Relaxed structures: P63/mmc Sc2O2S(0001) on P-3m1 SnSe2(0001)

9 cells of Sc2O2S(0001) on 7 of SnSe2(0001), with [2-1-10] along [5-4-10]; the film is strained by −4.1% and −4.1% in the plane and +3.5% along its normal. The learned potential PET-MAD placed the film on the substrate, for up to three pairs of terminations. DFT then relaxed up to 6 Å on each side of the interface, with the rest of the substrate held and the rest of the film rigid, and the same atoms of each slab alone.

The interface (54 O, 27 S, 54 Sc, 56 Se and 28 Sn atoms), relaxed in r2SCAN+rVV10:
219
Lattice="-1.9172 9.9623 0 -7.669 -6.6416 0 0 0 56" pbc="T T F"
Se -7.662 -2.209 6.751
Se -3.827 -2.209 6.751
Se -5.744 1.112 6.751
Se -1.91 1.112 6.751
Se -7.661 4.433 6.751
Se -3.827 4.433 6.751
Se -1.91 7.754 6.751
Sn -5.744 -3.318 8.319
Sn -7.661 0.003 8.319
Sn -3.827 0.003 8.319
Sn -9.578 3.324 8.319
Sn -5.744 3.324 8.319
Sn -1.909 3.324 8.319
Sn -3.827 6.645 8.319
Se -7.664 -4.425 9.892
Se -5.747 -1.104 9.892
Se -1.912 -1.104 9.892
Se -7.664 2.217 9.892
Se -3.83 2.217 9.892
Se -5.747 5.537 9.892
Se -1.912 5.537 9.892
Se -7.669 -2.214 12.925
Se -3.834 -2.214 12.925
Se -5.752 1.107 12.925
Se -1.917 1.107 12.925
Se -7.669 4.428 12.925
Se -3.834 4.428 12.925
Se -1.917 7.749 12.925
Sn -5.752 -3.321 14.501
Sn -7.669 0 14.501
Sn -3.834 0 14.501
Sn 0 0 14.501
Sn -5.752 3.321 14.501
Sn -1.917 3.321 14.501
Sn -3.834 6.642 14.501
Se -7.669 -4.428 16.076
Se -5.752 -1.107 16.076
Se -1.917 -1.107 16.076
Se -7.669 2.214 16.076
Se -3.834 2.214 16.076
Se -5.752 5.535 16.076
Se -1.917 5.535 16.076
Se -7.669 -2.214 19.145
Se -3.834 -2.214 19.145
Se -5.752 1.107 19.145
Se -1.917 1.107 19.145
Se -7.669 4.428 19.145
Se -3.834 4.428 19.145
Se -1.917 7.749 19.145
Sn -5.752 -3.321 20.721
Sn -7.669 0 20.721
Sn -3.834 0 20.721
Sn 0 0 20.721
Sn -5.752 3.321 20.721
Sn -1.917 3.321 20.721
Sn -3.834 6.642 20.721
Se -7.669 -4.428 22.296
Se -5.752 -1.107 22.296
Se -1.917 -1.107 22.296
Se -7.669 2.214 22.296
Se -3.834 2.214 22.296
Se -5.752 5.535 22.296
Se -1.917 5.535 22.296
Se -7.662 -2.211 25.305
Se -3.829 -2.208 25.307
Se -5.745 1.095 25.303
Se -1.923 1.095 25.302
Se -7.655 4.429 25.303
Se -3.833 4.423 25.31
Se -1.898 7.734 25.308
Sn -5.744 -3.319 26.874
Sn -7.655 -0.005 26.888
Sn -3.833 -0.004 26.884
Sn -9.578 3.315 26.86
Sn -5.743 3.31 26.877
Sn -1.911 3.315 26.873
Sn -3.827 6.639 26.884
Se -7.677 -4.436 28.427
Se -1.89 -1.127 28.445
Se -7.643 2.225 28.445
Se -5.744 5.549 28.448
Se -5.752 -1.11 28.462
Se -3.827 2.204 28.453
Se -1.917 5.523 28.455
O -7.285 -4.52 31.506
O -4.736 -2.307 31.463
O -7.922 -1.196 31.461
O -2.195 -0.067 31.479
O -5.387 1.014 31.457
O -8.596 2.122 31.485
O -2.812 3.238 31.463
O -6.027 4.315 31.47
O -3.472 6.557 31.451
Sc -6.651 -2.67 32.108
Sc -4.107 -0.457 32.096
Sc -7.301 0.648 32.095
Sc -1.543 1.764 32.113
Sc -4.737 2.856 32.085
Sc -7.937 3.96 32.12
Sc -2.181 5.084 32.069
Sc -5.382 6.173 32.077
Sc -2.84 8.4 32.093
S -5.374 -4.149 33.909
S -2.828 -1.937 33.899
S -6.019 -0.825 33.903
S -0.272 0.277 33.914
S -3.466 1.389 33.904
S -6.656 2.488 33.906
S -0.907 3.608 33.906
S -4.1 4.707 33.893
S -1.55 6.919 33.898
Sc -6.659 -2.673 35.726
Sc -4.103 -0.459 35.725
Sc -7.299 0.648 35.725
Sc -1.546 1.756 35.726
Sc -4.741 2.863 35.723
Sc -7.937 3.969 35.727
Sc -2.186 5.077 35.72
Sc -5.38 6.182 35.721
Sc -2.826 8.396 35.723
O -7.298 -4.517 36.293
O -4.741 -2.303 36.291
O -7.937 -1.196 36.291
O -2.187 -0.09 36.292
O -5.381 1.017 36.291
O -8.577 2.123 36.292
O -2.825 3.232 36.291
O -6.019 4.338 36.291
O -3.464 6.552 36.29
O -6.659 -2.672 37.971
O -4.103 -0.459 37.971
O -7.298 0.648 37.971
O -1.547 1.755 37.971
O -4.742 2.862 37.971
O -7.938 3.969 37.971
O -2.186 5.076 37.971
O -5.381 6.183 37.971
O -2.825 8.397 37.971
Sc -7.298 -4.517 38.544
Sc -4.741 -2.303 38.544
Sc -7.937 -1.196 38.544
Sc -2.185 -0.089 38.544
Sc -5.38 1.018 38.544
Sc -8.576 2.125 38.544
Sc -2.824 3.231 38.544
Sc -6.019 4.338 38.544
Sc -3.463 6.552 38.544
S -5.38 -4.149 40.368
S -2.824 -1.935 40.368
S -6.019 -0.828 40.368
S -0.268 0.279 40.368
S -3.463 1.386 40.368
S -6.658 2.493 40.368
S -0.906 3.6 40.368
S -4.102 4.707 40.368
S -1.546 6.921 40.368
Sc -7.298 -4.519 42.192
Sc -4.742 -2.305 42.192
Sc -7.937 -1.198 42.192
Sc -2.186 -0.091 42.192
Sc -5.381 1.016 42.192
Sc -8.577 2.123 42.192
Sc -2.825 3.23 42.192
Sc -6.02 4.337 42.192
Sc -3.464 6.551 42.192
O -6.66 -2.673 42.765
O -4.103 -0.459 42.765
O -7.299 0.648 42.765
O -1.547 1.755 42.765
O -4.742 2.862 42.765
O -7.938 3.969 42.765
O -2.186 5.076 42.765
O -5.381 6.183 42.765
O -2.825 8.396 42.765
O -7.299 -4.518 44.443
O -4.743 -2.304 44.443
O -7.938 -1.197 44.443
O -2.187 -0.09 44.443
O -5.382 1.017 44.443
O -8.577 2.124 44.443
O -2.826 3.23 44.443
O -6.021 4.337 44.443
O -3.465 6.551 44.443
Sc -6.66 -2.674 45.008
Sc -4.104 -0.46 45.008
Sc -7.3 0.647 45.008
Sc -1.548 1.753 45.008
Sc -4.743 2.86 45.008
Sc -7.939 3.967 45.008
Sc -2.187 5.074 45.008
Sc -5.382 6.181 45.008
Sc -2.826 8.395 45.008
S -5.382 -4.152 46.829
S -2.826 -1.938 46.829
S -6.021 -0.831 46.829
S -0.269 0.276 46.829
S -3.465 1.383 46.829
S -6.66 2.49 46.829
S -0.908 3.596 46.829
S -4.104 4.703 46.829
S -1.548 6.917 46.829
Sc -6.662 -2.674 48.639
Sc -4.106 -0.461 48.639
Sc -7.301 0.646 48.639
Sc -1.549 1.753 48.639
Sc -4.745 2.86 48.639
Sc -7.94 3.967 48.639
Sc -2.188 5.074 48.639
Sc -5.384 6.181 48.639
Sc -2.827 8.395 48.639
O -7.3 -4.519 49.278
O -4.744 -2.305 49.278
O -7.939 -1.198 49.278
O -2.187 -0.091 49.278
O -5.383 1.016 49.278
O -8.578 2.123 49.278
O -2.826 3.23 49.278
O -6.022 4.337 49.278
O -3.465 6.551 49.278

The strained slab of P63/mmc Sc2O2S(0001) alone (54 O, 27 S and 54 Sc atoms), relaxed in r2SCAN+rVV10:
135
Lattice="-1.9172 9.9623 0 -7.669 -6.6416 0 0 0 32" pbc="T T F"
O -7.298 -4.517 7.093
O -4.741 -2.304 7.093
O -7.937 -1.197 7.093
O -2.185 -0.09 7.093
O -5.38 1.017 7.093
O -8.576 2.124 7.093
O -2.824 3.231 7.093
O -6.019 4.338 7.093
O -3.463 6.552 7.093
Sc -6.659 -2.672 7.723
Sc -4.102 -0.458 7.723
Sc -7.298 0.648 7.723
Sc -1.546 1.756 7.723
Sc -4.742 2.863 7.723
Sc -7.937 3.969 7.723
Sc -2.186 5.076 7.723
Sc -5.381 6.183 7.723
Sc -2.824 8.397 7.723
S -5.38 -4.148 9.535
S -2.824 -1.934 9.535
S -6.019 -0.827 9.535
S -0.268 0.28 9.535
S -3.463 1.387 9.535
S -6.658 2.494 9.535
S -0.907 3.6 9.535
S -4.102 4.707 9.535
S -1.546 6.921 9.535
Sc -6.659 -2.672 11.356
Sc -4.102 -0.458 11.356
Sc -7.298 0.648 11.356
Sc -1.546 1.755 11.356
Sc -4.741 2.862 11.356
Sc -7.937 3.969 11.356
Sc -2.185 5.076 11.356
Sc -5.38 6.183 11.356
Sc -2.824 8.397 11.356
O -7.298 -4.517 11.925
O -4.741 -2.303 11.925
O -7.937 -1.197 11.925
O -2.185 -0.09 11.925
O -5.38 1.017 11.925
O -8.576 2.124 11.925
O -2.824 3.231 11.925
O -6.019 4.338 11.925
O -3.463 6.552 11.925
O -6.659 -2.672 13.601
O -4.102 -0.458 13.601
O -7.298 0.649 13.601
O -1.546 1.755 13.601
O -4.741 2.862 13.601
O -7.937 3.969 13.601
O -2.185 5.076 13.601
O -5.38 6.183 13.601
O -2.824 8.397 13.601
Sc -7.297 -4.517 14.174
Sc -4.74 -2.303 14.174
Sc -7.936 -1.196 14.174
Sc -2.184 -0.089 14.174
Sc -5.38 1.018 14.174
Sc -8.575 2.125 14.174
Sc -2.823 3.232 14.174
Sc -6.019 4.339 14.174
Sc -3.462 6.552 14.174
S -5.379 -4.148 15.998
S -2.823 -1.934 15.998
S -6.018 -0.827 15.998
S -0.267 0.279 15.998
S -3.462 1.386 15.998
S -6.657 2.493 15.998
S -0.906 3.6 15.998
S -4.101 4.707 15.998
S -1.545 6.921 15.998
Sc -7.298 -4.518 17.821
Sc -4.741 -2.304 17.821
Sc -7.937 -1.197 17.821
Sc -2.185 -0.091 17.821
Sc -5.38 1.016 17.821
Sc -8.576 2.123 17.821
Sc -2.824 3.23 17.821
Sc -6.019 4.337 17.821
Sc -3.463 6.551 17.821
O -6.659 -2.673 18.395
O -4.102 -0.459 18.395
O -7.298 0.648 18.395
O -1.546 1.755 18.395
O -4.741 2.862 18.395
O -7.937 3.969 18.395
O -2.185 5.076 18.395
O -5.381 6.183 18.395
O -2.824 8.397 18.395
O -7.298 -4.518 20.073
O -4.742 -2.304 20.073
O -7.938 -1.197 20.073
O -2.186 -0.09 20.073
O -5.381 1.017 20.073
O -8.577 2.124 20.073
O -2.825 3.231 20.073
O -6.02 4.338 20.073
O -3.464 6.551 20.073
Sc -6.66 -2.674 20.637
Sc -4.103 -0.46 20.637
Sc -7.299 0.647 20.637
Sc -1.547 1.754 20.637
Sc -4.742 2.861 20.637
Sc -7.938 3.968 20.637
Sc -2.186 5.074 20.637
Sc -5.381 6.181 20.637
Sc -2.825 8.395 20.637
S -5.381 -4.152 22.459
S -2.825 -1.938 22.459
S -6.02 -0.831 22.459
S -0.269 0.276 22.459
S -3.464 1.383 22.459
S -6.659 2.49 22.459
S -0.908 3.597 22.459
S -4.103 4.704 22.459
S -1.547 6.918 22.459
Sc -6.661 -2.674 24.269
Sc -4.105 -0.46 24.269
Sc -7.3 0.647 24.269
Sc -1.548 1.754 24.269
Sc -4.744 2.86 24.269
Sc -7.939 3.967 24.269
Sc -2.187 5.074 24.269
Sc -5.383 6.181 24.269
Sc -2.826 8.395 24.269
O -7.299 -4.518 24.907
O -4.743 -2.305 24.907
O -7.938 -1.198 24.907
O -2.186 -0.091 24.907
O -5.382 1.016 24.907
O -8.577 2.123 24.907
O -2.825 3.23 24.907
O -6.021 4.337 24.907
O -3.465 6.551 24.907
